Relaxed crystal structures

MgInGaO4 (R3m), relaxed in HSE06:
{"group": "R3m", "cell": {"a": 3.333, "c": 25.289}, "sites": [["Mg", "3a", 0, 0, 0], ["In", "3a", 0, 0, 0.2138], ["Ga", "3a", 0, 0, 0.4282], ["O", "3a", 0, 0, 0.0921], ["O", "3a", 0, 0, 0.351], ["O", "3a", 0, 0, 0.5044], ["O", "3a", 0, 0, 0.9211]]}

MgInGaO4 (Imma), relaxed in HSE06:
{"group": "Imma", "cell": {"a": 6.14, "b": 6.022, "c": 8.535}, "sites": [["Ga", "4e", 0, 0.25, 0.1204], ["Mg", "4b", 0, 0, 0.5], ["In", "4d", 0.25, 0.25, 0.75], ["O", "8h", 0, 0.0004, 0.2551], ["O", "8i", 0.2578, 0.25, 0.0008]]}

MgGaAlO4 (P4122), relaxed in HSE06:
{"group": "P4_122", "cell": {"a": 5.768, "c": 8.107}, "sites": [["Mg", "4a", 0, 0.2485, 0], ["Ga", "4c", 0.254, 0.254, 0.375], ["Al", "4b", 0.5, 0.248, 0], ["O", "8d", 0.0184, 0.2655, 0.7473], ["O", "8d", 0.2651, 0.4857, 0.9849]]}

MgInGaO4 (P4122), relaxed in HSE06:
{"group": "P4_122", "cell": {"a": 6.061, "c": 8.563}, "sites": [["Mg", "4a", 0, 0.2345, 0], ["Ga", "4c", 0.2492, 0.2492, 0.375], ["In", "4b", 0.5, 0.2351, 0], ["O", "8d", -0.0027, 0.2428, 0.7569], ["O", "8d", 0.2444, 0.4894, 1.0023]]}
